Relaxed surfaces of Zn2Ge3O8 (P63mc)

Miller indices refer to the conventional cell with roughly a = 5.8 Å, c = 9.3 Å. A slab's termination, or an adsorbate's site, needn't be the most stable one. Unless it was free, the lattice is the bulk crystal's, which may come from another functional.

A (0001) slab (12 Ge, 32 O and 8 Zn atoms), relaxed in r2SCAN with the first 26 atoms held:
52
Lattice="5.7608 0 0 -2.8804 4.989 0 0 0 31.4646" pbc="T T F"
Zn 2.88 1.663 11.624
O 0 0 12.211
O -1.276 2.589 12.163
O 1.276 2.589 12.163
O 0 4.799 12.163
Ge 0 1.623 13.229
Ge -1.475 4.177 13.229
Ge 1.475 4.177 13.229
O 1.375 0.794 14.167
O 4.386 0.794 14.167
O 2.88 3.401 14.167
O 0 3.326 14.256
Zn 2.88 1.663 15.186
Zn 0 3.326 16.278
O 2.88 0.19 16.818
O 1.605 2.4 16.818
O 4.156 2.4 16.818
O 0 0 16.865
Ge 1.406 0.812 17.883
Ge 4.355 0.812 17.883
Ge 2.88 3.366 17.883
O 0 1.587 18.821
O -1.506 4.195 18.821
O 1.506 4.195 18.821
O 2.88 1.663 18.91
Zn 0 3.326 19.84
Zn 0 3.326 7.361
O 0 0 7.549
O 2.88 0.183 7.562
O 1.598 2.403 7.562
O 4.162 2.403 7.562
Ge 1.42 0.82 8.553
Ge 4.341 0.82 8.553
Ge 2.88 3.349 8.553
O 0 1.569 9.535
O -1.522 4.205 9.535
O 1.522 4.205 9.535
O 2.88 1.663 9.639
Zn 0 3.326 10.478
Zn 2.88 1.663 20.845
O -1.308 2.571 21.547
O 1.308 2.571 21.547
O 0 4.836 21.547
O 0 0 21.628
Ge 0 1.652 22.61
Ge -1.45 4.163 22.61
Ge 1.45 4.163 22.61
O 1.319 0.762 23.616
O 4.442 0.762 23.616
O 0 3.326 23.581
O 2.88 3.466 23.616
Zn 2.88 1.663 24.036

A (11-20) slab (24 Ge, 64 O and 16 Zn atoms), relaxed in r2SCAN:
104
Lattice="9.3084 0 0 0 9.9779 0 0 0 25.7902" pbc="T T F"
O 0.587 2.738 6.827
O 5.242 7.24 6.827
O 6.76 4.296 7.078
O 2.106 5.682 7.078
Ge 1.466 4.042 7.455
Ge 6.12 5.936 7.455
Zn 0.042 1.595 8.358
Zn 4.696 8.383 8.358
O 5.071 0.295 8.576
O 7.37 1.916 8.625
O 2.652 3.294 8.62
O 7.306 6.683 8.62
O 2.716 8.062 8.625
O 0.417 9.683 8.576
Ge 6.533 3.527 8.72
Ge 1.879 6.451 8.72
Zn 3.677 1.636 8.794
Zn 8.332 8.342 8.794
O 0.608 4.849 8.856
O 5.262 5.129 8.856
O 5.241 2.6 9.704
O 0.587 7.378 9.704
Ge 6.294 0.906 9.83
Ge 1.64 9.072 9.83
O 2.525 0.688 10.008
O 7.179 9.29 10.008
Ge 1.657 4.023 10.145
O 7.354 4.4 10.055
O 2.699 5.577 10.055
Ge 6.311 5.955 10.145
O 0.598 2.471 10.173
O 5.252 7.507 10.173
O 5.251 0.143 11.39
Ge 1.563 1.469 11.43
O 7.172 1.716 11.353
Zn 4.691 3.43 11.41
Zn 0.037 6.548 11.41
O 2.518 8.262 11.353
Ge 6.217 8.509 11.43
O 0.597 9.835 11.39
O 2.682 3.2 11.518
O 7.336 6.778 11.518
Zn 8.259 3.347 11.561
O 0.589 4.699 11.56
O 5.243 5.279 11.56
Zn 3.605 6.631 11.561
Ge 6.281 0.945 12.745
Ge 1.626 9.033 12.745
O 2.571 0.672 12.759
O 0.555 2.469 12.757
O 5.209 7.509 12.757
O 7.225 9.306 12.759
O 5.209 2.52 13.033
Ge 1.626 4.044 13.045
O 7.225 4.317 13.031
O 2.571 5.661 13.031
Ge 6.281 5.934 13.045
O 0.555 7.458 13.033
O 5.243 0.29 14.23
Zn 3.605 1.642 14.23
Zn 8.259 8.336 14.23
O 0.589 9.688 14.23
O 7.336 1.789 14.272
O 2.682 8.189 14.272
Zn 0.037 1.559 14.38
O 2.518 3.273 14.437
Ge 6.217 3.52 14.36
O 0.597 4.846 14.4
O 5.251 5.132 14.4
Ge 1.563 6.458 14.36
O 7.172 6.705 14.437
Zn 4.691 8.419 14.38
Ge 6.311 0.966 15.646
O 5.252 2.518 15.617
O 0.598 7.46 15.617
Ge 1.657 9.012 15.646
O 2.699 0.588 15.735
O 7.354 9.389 15.735
O 7.179 4.301 15.782
O 2.525 5.677 15.782
Ge 1.64 4.083 15.961
Ge 6.294 5.895 15.961
O 0.587 2.389 16.087
O 5.241 7.589 16.087
O 5.262 0.14 16.934
O 0.608 9.838 16.934
Zn 8.332 3.353 16.997
Zn 3.677 6.625 16.997
Ge 1.879 1.462 17.07
Ge 6.533 8.516 17.07
O 7.306 1.694 17.17
O 2.716 3.073 17.166
O 0.417 4.694 17.215
O 5.071 5.284 17.215
O 7.37 6.905 17.166
O 2.652 8.283 17.17
Zn 4.696 3.394 17.432
Zn 0.042 6.584 17.432
Ge 6.12 0.947 18.335
Ge 1.466 9.031 18.335
O 2.106 0.693 18.712
O 6.76 9.285 18.712
O 5.242 2.251 18.963
O 0.587 7.727 18.963

A (11-22) slab (30 Ge, 80 O and 20 Zn atoms), relaxed in r2SCAN with the first 52 atoms held:
130
Lattice="9.9779 0 0 0 10.9468 0 0 0 26.1614" pbc="T T F"
O 2.589 2.073 10.759
O 2.4 7.547 10.759
Zn 3.326 0.015 10.985
Zn 1.663 5.488 10.985
Ge 9.166 3.048 11.209
Ge 4.177 3.084 11.15
Ge 5.801 8.521 11.209
Ge 0.812 8.557 11.15
Zn 6.652 0.943 11.56
O 5.783 3.898 11.618
Zn 8.315 6.417 11.56
O 9.184 9.371 11.618
O 0.794 3.829 11.729
O 4.195 9.303 11.729
O 4.799 1.402 11.844
O 0.19 6.875 11.844
O 0 1.442 11.869
O 4.989 6.916 11.869
Ge 1.623 2.308 12.404
Ge 3.366 7.781 12.404
O 2.589 0.73 12.928
O 8.39 3.106 12.898
O 3.326 3.181 12.945
O 2.4 6.204 12.928
O 6.576 8.579 12.898
O 1.663 8.655 12.945
O 7.578 0.558 13.208
O 7.389 6.031 13.208
Zn 6.652 3.972 13.434
Zn 8.315 9.446 13.434
Ge 9.166 1.568 13.6
Ge 5.801 7.042 13.6
Ge 4.177 1.532 13.658
Ge 0.812 7.005 13.658
Zn 3.326 4.901 14.009
Zn 1.663 10.374 14.009
O 0.794 2.382 14.067
O 4.195 7.856 14.067
O 5.783 2.313 14.178
O 9.184 7.787 14.178
O 0 5.4 14.318
O 5.179 5.36 14.293
O 9.788 10.833 14.293
O 4.989 10.873 14.318
Ge 6.612 0.792 14.854
Ge 8.355 6.266 14.854
O 3.401 1.59 15.347
O 1.587 7.063 15.347
O 8.315 1.666 15.394
O 7.389 4.688 15.378
O 6.652 7.139 15.394
O 7.578 10.162 15.378
O 0.216 4.643 6.883
O 4.773 10.116 6.883
O 6.757 1.011 7.893
Ge 1.619 4.997 7.851
O 8.21 6.485 7.893
Ge 3.369 10.47 7.851
O 1.854 0.517 8.041
O 2.716 3.584 8.035
O 3.135 5.99 8.041
O 2.273 9.057 8.035
Ge 8.942 5.001 8.238
Ge 6.025 10.474 8.238
O 7.699 3.717 8.295
O 7.268 9.19 8.295
Zn 8.341 1.686 8.64
Zn 6.626 7.16 8.64
Ge 4.115 4.566 8.876
Ge 0.874 10.039 8.876
O 5.718 5.308 9.042
O 9.249 10.781 9.042
Zn 1.634 2.226 9.07
Zn 3.355 7.699 9.07
O 0.598 5.422 9.227
O 4.391 10.896 9.227
O 4.973 2.98 9.432
O 0.016 8.453 9.432
O 9.843 2.684 9.463
O 5.123 8.158 9.463
Ge 6.692 3.863 9.914
Ge 8.275 9.337 9.914
O 7.549 2.257 10.496
O 3.373 4.645 10.518
O 7.418 7.73 10.496
O 1.616 10.118 10.518
O 8.241 4.679 10.63
O 6.726 10.153 10.63
O 2.416 4.486 15.749
O 2.573 9.959 15.749
Zn 1.661 2.53 15.773
Zn 3.328 8.003 15.773
Ge 9.118 0.036 16.087
Ge 4.206 0.084 16.063
Ge 5.849 5.51 16.087
Ge 0.783 5.558 16.063
O 5.795 0.849 16.522
Zn 8.265 3.36 16.528
O 9.172 6.323 16.522
Zn 6.702 8.834 16.528
O 0.721 1.006 16.628
O 4.886 3.981 16.634
O 4.268 6.479 16.628
O 0.103 9.454 16.634
O 0.184 3.842 16.822
O 4.805 9.316 16.822
Ge 3.386 5.088 17.263
Ge 1.602 10.562 17.263
O 3.32 0.181 17.808
O 6.533 5.444 17.849
O 1.669 5.654 17.808
O 8.434 10.917 17.849
O 7.24 2.825 18.022
O 7.727 8.299 18.022
Ge 5.756 3.798 18.298
Ge 9.211 9.271 18.298
Zn 6.626 0.978 18.397
Zn 8.341 6.452 18.397
Ge 0.572 4.279 18.593
Ge 4.417 9.753 18.593
O 3.997 4.698 18.862
O 0.992 10.171 18.862
O 5.111 2.458 19.297
O 1.513 3.015 19.258
O 9.226 5.008 19.329
O 9.856 7.931 19.297
O 3.476 8.488 19.258
O 5.741 10.481 19.329
Zn 3.323 2.87 19.426
Zn 1.666 8.343 19.426

A (10-12) slab (24 Ge, 64 O and 16 Zn atoms), relaxed in r2SCAN with the first 39 atoms held:
104
Lattice="5.7608 0 0 0 13.6457 0 0 0 27.4363" pbc="T T F"
O 2.88 9.768 11.241
Ge 1.475 4.404 11.337
Ge 4.286 4.404 11.337
O 2.88 5.611 11.494
O 0 5.727 11.508
Zn 0 1.5 11.852
O 1.375 11.854 12.036
O 4.386 11.854 12.036
Zn 2.88 13.184 12.188
Ge 1.406 10.04 12.445
Ge 4.355 10.04 12.445
O 1.605 8.152 12.749
O 4.156 8.152 12.749
O 1.605 1.19 12.878
O 4.156 1.19 12.878
Ge 2.88 2.623 12.998
Zn 0 7.107 12.986
O 1.506 3.87 13.118
O 4.255 3.87 13.118
O 0 10.112 13.66
O 2.88 10.118 13.776
Ge 2.88 8.172 14.187
O 2.88 13.22 14.386
Zn 0 3.929 14.456
O 2.88 6.291 14.55
O 0 13.114 14.55
O 0 6.12 14.644
Ge 1.406 0.756 14.741
Ge 4.355 0.756 14.741
O 0 1.963 14.897
O 2.88 2.079 14.911
Zn 2.88 11.497 15.255
O 1.506 8.206 15.439
O 4.255 8.206 15.439
Zn 0 9.536 15.591
Ge 1.475 6.392 15.848
Ge 4.286 6.392 15.848
O 1.276 4.504 16.152
O 4.485 4.504 16.152
O 2.88 3.546 6.99
O 2.88 6.946 7.404
O 2.88 0.165 7.628
O 0 9.258 7.623
O 0 6.794 7.737
Ge 2.88 2.067 7.813
O 0 13.284 7.787
Zn 0 11.183 7.91
Ge 1.467 8.053 8.007
Ge 4.294 8.053 8.007
O 2.88 9.302 8.085
Zn 2.88 5.1 8.179
O 1.368 1.849 8.705
O 4.393 1.849 8.705
Zn 0 3.241 8.971
Ge 1.436 13.624 8.962
Ge 4.324 13.624 8.962
O 1.307 11.735 9.314
O 4.453 11.735 9.314
O 1.289 4.847 9.407
O 4.471 4.847 9.407
Ge 0 6.261 9.602
Zn 2.88 10.641 9.559
O 1.358 7.539 9.737
O 4.403 7.539 9.737
O 2.88 0.069 10.132
O 0 0.065 10.345
Ge 0 11.835 10.847
O 0 3.232 10.98
O 2.88 3.125 11.097
O 0 9.956 11.106
Zn 2.88 7.577 11.156
O 1.271 11.197 16.239
O 4.49 11.197 16.239
Ge 0 12.622 16.421
O 1.393 0.21 16.512
O 4.368 0.21 16.512
Zn 2.88 3.525 16.456
O 2.88 6.452 17.034
O 0 6.465 17.119
Ge 0 4.645 17.633
O 2.88 9.424 17.742
O 0 9.541 17.723
O 0 2.71 17.778
Zn 2.88 0.215 18.044
O 2.88 2.553 18.115
Ge 1.474 10.661 18.096
Ge 4.286 10.661 18.096
O 2.88 11.861 18.346
O 0 12.033 18.313
O 1.397 4.541 18.865
O 4.364 4.541 18.865
Zn 2.88 5.903 18.999
Ge 1.301 2.647 19.125
Ge 4.46 2.647 19.125
O 1.573 0.892 19.427
O 4.188 0.892 19.427
Ge 2.88 8.699 19.504
Zn 0 13.598 19.516
O 1.632 7.41 19.626
O 4.128 7.41 19.626
Zn 0 8.47 19.566
O 1.487 9.932 19.82
O 4.274 9.932 19.82
O 0 2.793 20.379
